Relaxed structures from a DFT study of CH2NH adsorbed on Al/Ni-terminated NiAl(110)

They can include metastable forms and reference structures, such as a clean host or a free molecule. Learned potentials proposed many of the starting structures, and made any amorphous part.

A slab (Al32CH3NNi32), relaxed in rev-vdW-DF2 with the first 32 atoms held:
69
Lattice="9.9787 0 0 -3.3262 9.408 0 0 0 22.5" pbc="T T F"
Ni 0 0 6
Al 2.495 0 6
Ni 4.989 0 6
Al 7.484 0 6
Al -0.832 2.352 6
Ni 1.663 2.352 6
Al 4.158 2.352 6
Ni 6.652 2.352 6
Ni -1.663 4.704 6
Al 0.832 4.704 6
Ni 3.326 4.704 6
Al 5.821 4.704 6
Al -2.495 7.056 6
Ni 0 7.056 6
Al 2.495 7.056 6
Ni 4.989 7.056 6
Al 0.832 1.176 8.037
Ni 3.326 1.176 8.037
Al 5.821 1.176 8.037
Ni 8.316 1.176 8.037
Ni 0 3.528 8.037
Al 2.495 3.528 8.037
Ni 4.989 3.528 8.037
Al 7.484 3.528 8.037
Al -0.832 5.88 8.037
Ni 1.663 5.88 8.037
Al 4.158 5.88 8.037
Ni 6.653 5.88 8.037
Ni -1.663 8.232 8.037
Al 0.832 8.232 8.037
Ni 3.326 8.232 8.037
Al 5.821 8.232 8.037
Ni 0.005 0.006 10.016
Al -0.824 2.363 10.029
Ni 1.658 2.351 10.015
Ni -1.661 4.717 10.024
Al 0.822 4.68 10.015
Ni 3.326 4.699 10.008
Al 5.835 4.719 10.029
Al 7.481 7.06 10.044
Al -0.837 9.397 10.036
Ni 4.984 0.004 10.129
Ni 6.66 2.343 10.067
Al 4.165 2.35 10.052
Ni 0.019 7.047 10.061
Al 2.487 7.058 10.06
Ni 4.966 7.073 10.063
Al 4.14 9.404 10.121
Ni 3.288 1.161 11.917
Ni 8.4 1.256 11.948
Ni 5.023 3.579 11.934
Ni 1.637 5.75 11.91
Ni 0.018 3.522 11.969
Ni 6.675 5.892 11.972
Ni -1.675 8.219 11.973
Al 4.184 5.815 12.136
Ni 3.386 8.056 12.054
Al 5.838 8.251 12.146
Al 0.851 1.171 12.171
Al 2.525 3.493 12.151
Al 7.514 3.565 12.16
Al -0.824 5.869 12.174
Al 0.778 8.209 12.23
Al 5.841 1.294 12.267
N 2.142 8.376 13.569
C 5.698 0.352 14.059
H 2.225 7.661 14.299
H 6.638 0.416 14.632
H 4.866 0.71 14.69

A slab (Al32CH3NNi32), relaxed in rev-vdW-DF2 with the first 32 atoms held:
69
Lattice="9.9787 0 0 -3.3262 9.408 0 0 0 22.5" pbc="T T F"
Ni 0 0 6
Al 2.495 0 6
Ni 4.989 0 6
Al 7.484 0 6
Al -0.832 2.352 6
Ni 1.663 2.352 6
Al 4.158 2.352 6
Ni 6.652 2.352 6
Ni -1.663 4.704 6
Al 0.832 4.704 6
Ni 3.326 4.704 6
Al 5.821 4.704 6
Al -2.495 7.056 6
Ni 0 7.056 6
Al 2.495 7.056 6
Ni 4.989 7.056 6
Al 0.832 1.176 8.037
Ni 3.326 1.176 8.037
Al 5.821 1.176 8.037
Ni 8.316 1.176 8.037
Ni 0 3.528 8.037
Al 2.495 3.528 8.037
Ni 4.989 3.528 8.037
Al 7.484 3.528 8.037
Al -0.832 5.88 8.037
Ni 1.663 5.88 8.037
Al 4.158 5.88 8.037
Ni 6.653 5.88 8.037
Ni -1.663 8.232 8.037
Al 0.832 8.232 8.037
Ni 3.326 8.232 8.037
Al 5.821 8.232 8.037
Ni 0.006 0.038 10.012
Al 2.501 0 10.029
Al 4.143 2.32 10.031
Ni 6.648 2.339 10.031
Al -0.839 2.377 10.038
Ni 1.643 2.355 10.013
Al 2.502 7.03 10.043
Al -2.475 7.092 10.03
Ni 0.026 7.051 10.017
Ni 1.673 9.371 10.019
Al 4.168 9.402 10.04
Al 0.833 4.698 10.059
Ni 3.377 4.692 10.12
Al 5.823 4.701 10.145
Ni 8.278 4.725 10.102
Ni 4.989 7.033 10.077
Ni 3.35 8.19 11.95
Ni 3.308 1.11 11.97
Ni 8.319 1.225 11.954
Ni 4.954 3.257 12.043
Ni -0.047 3.532 11.994
Ni 1.679 5.856 11.986
Ni 6.806 6.108 12.04
Ni -1.618 8.304 11.971
Al 5.839 1.055 12.133
Al 2.467 3.484 12.145
Al 5.838 8.34 12.101
Al 0.832 1.203 12.176
Al 7.402 3.515 12.162
Al -0.786 5.91 12.17
Al 4.149 5.883 12.237
Al 0.854 8.2 12.177
N 5.541 5.535 13.505
C 5.816 4.106 13.716
H 6.787 3.974 14.255
H 5.085 3.594 14.373
H 5.632 6.1 14.359

A slab (Al32CH3NNi32), relaxed in rev-vdW-DF2 with the first 32 atoms held:
69
Lattice="9.9787 0 0 -3.3262 9.408 0 0 0 22.5" pbc="T T F"
Ni 0 0 6
Al 2.495 0 6
Ni 4.989 0 6
Al 7.484 0 6
Al -0.832 2.352 6
Ni 1.663 2.352 6
Al 4.158 2.352 6
Ni 6.652 2.352 6
Ni -1.663 4.704 6
Al 0.832 4.704 6
Ni 3.326 4.704 6
Al 5.821 4.704 6
Al -2.495 7.056 6
Ni 0 7.056 6
Al 2.495 7.056 6
Ni 4.989 7.056 6
Al 0.832 1.176 8.037
Ni 3.326 1.176 8.037
Al 5.821 1.176 8.037
Ni 8.316 1.176 8.037
Ni 0 3.528 8.037
Al 2.495 3.528 8.037
Ni 4.989 3.528 8.037
Al 7.484 3.528 8.037
Al -0.832 5.88 8.037
Ni 1.663 5.88 8.037
Al 4.158 5.88 8.037
Ni 6.653 5.88 8.037
Ni -1.663 8.232 8.037
Al 0.832 8.232 8.037
Ni 3.326 8.232 8.037
Al 5.821 8.232 8.037
Al -0.826 2.35 10.03
Ni 6.661 2.354 10.016
Al 0.835 4.699 10.03
Al 5.821 4.705 10.044
Ni 8.295 4.718 10.007
Ni 0 7.048 10.016
Al 2.513 7.029 10.048
Ni 4.997 7.051 10.045
Al 7.483 7.056 10.045
Ni 1.694 9.386 10.029
Al 4.189 9.4 10.049
Ni 0.04 0.01 10.056
Al 2.524 0.01 10.086
Ni 1.674 2.345 10.104
Al 4.158 2.321 10.085
Ni 3.33 4.663 10.055
Ni -0.077 3.582 11.889
Ni 8.374 1.178 11.969
Ni 5.028 3.539 11.957
Ni 1.68 5.825 11.969
Ni 6.657 5.877 11.977
Ni -1.66 8.192 11.957
Ni 3.382 8.193 11.965
Ni 3.591 0.99 12.061
Al 5.946 1.149 12.138
Al 0.899 8.124 12.137
Al 0.852 1.208 12.245
Al 2.471 3.499 12.243
Al 7.487 3.526 12.165
Al 4.17 5.849 12.183
Al -0.828 5.878 12.165
Al 5.854 8.231 12.182
N 1.878 2.202 13.633
C 3.067 1.363 13.93
H 2.799 0.453 14.486
H 3.835 1.922 14.484
H 1.377 2.555 14.461

A slab (Al32CH3NNi32), relaxed in rev-vdW-DF2 with the first 32 atoms held:
69
Lattice="9.9787 0 0 -3.3262 9.408 0 0 0 22.5" pbc="T T F"
Ni 0 0 6
Al 2.495 0 6
Ni 4.989 0 6
Al 7.484 0 6
Al -0.832 2.352 6
Ni 1.663 2.352 6
Al 4.158 2.352 6
Ni 6.652 2.352 6
Ni -1.663 4.704 6
Al 0.832 4.704 6
Ni 3.326 4.704 6
Al 5.821 4.704 6
Al -2.495 7.056 6
Ni 0 7.056 6
Al 2.495 7.056 6
Ni 4.989 7.056 6
Al 0.832 1.176 8.037
Ni 3.326 1.176 8.037
Al 5.821 1.176 8.037
Ni 8.316 1.176 8.037
Ni 0 3.528 8.037
Al 2.495 3.528 8.037
Ni 4.989 3.528 8.037
Al 7.484 3.528 8.037
Al -0.832 5.88 8.037
Ni 1.663 5.88 8.037
Al 4.158 5.88 8.037
Ni 6.653 5.88 8.037
Ni -1.663 8.232 8.037
Al 0.832 8.232 8.037
Ni 3.326 8.232 8.037
Al 5.821 8.232 8.037
Ni 0.007 0.005 10.031
Al 7.505 0.043 10.014
Al -0.831 2.358 10.05
Ni 1.662 2.367 10.024
Al 4.156 2.359 10.047
Ni 6.638 2.366 10.024
Al 5.794 4.707 10.044
Ni 8.292 4.688 9.999
Ni 4.965 7.068 10.019
Al 7.457 7.056 10.034
Al 2.492 0.017 10.05
Al 0.823 4.725 10.089
Ni 3.29 4.713 10.053
Al 2.457 7.041 10.139
Ni -0.002 7.078 10.101
Ni 1.667 9.391 10.079
Ni -1.692 8.234 11.944
Ni 3.45 8.363 11.9
Ni 3.316 1.213 11.979
Ni 8.333 1.219 11.985
Ni -0.04 3.512 11.983
Ni 4.962 3.544 11.981
Al -0.963 5.854 12.048
Ni 6.601 5.877 11.97
Al 4.148 5.899 12.094
Al 0.83 1.18 12.169
Al 5.82 1.212 12.167
Al 2.478 3.509 12.156
Al 7.45 3.531 12.169
Al 5.835 8.247 12.174
Al 0.765 8.323 12.234
Ni 1.498 5.755 12.259
N 1.419 7.242 13.713
H 2.37 7.421 14.057
C 0.874 6.044 14.151
H -0.204 6.054 14.357
H 1.449 5.445 14.864
